Relaxed structures: I4/mmm In(001) on P-4m2 HgCdTe2(001) [zincblende (100)]

4 cells of In(001) on 2 of HgCdTe2(001), with [010] along [110]; the film is strained by −1.5% and −1.5% in the plane and +3.4% along its normal. The learned potential PET-MAD placed the film on the substrate, for up to three pairs of terminations. DFT then relaxed up to 6 Å on each side of the interface, with the rest of the substrate held and the rest of the film rigid, and the same atoms of each slab alone.

The strained slab of I4/mmm In(001) alone (In20), relaxed in r2SCAN+rVV10:
20
Lattice="4.6089 4.6089 0 -4.6089 4.6089 0 0 0 23.04" pbc="T T F"
In -1.16 1.194 6.613
In -3.464 3.498 6.613
In 1.145 3.498 6.613
In -1.16 5.803 6.613
In 1.145 1.194 9.06
In -1.16 3.498 9.06
In 3.449 3.498 9.06
In 1.145 5.803 9.06
In -1.158 1.194 11.519
In -3.463 3.498 11.519
In 1.146 3.498 11.519
In -1.158 5.803 11.519
In 1.145 1.188 13.916
In -1.159 3.493 13.916
In 3.45 3.493 13.916
In 1.145 5.797 13.916
In -1.159 1.192 16.325
In -3.463 3.496 16.325
In 1.146 3.496 16.325
In -1.159 5.801 16.325
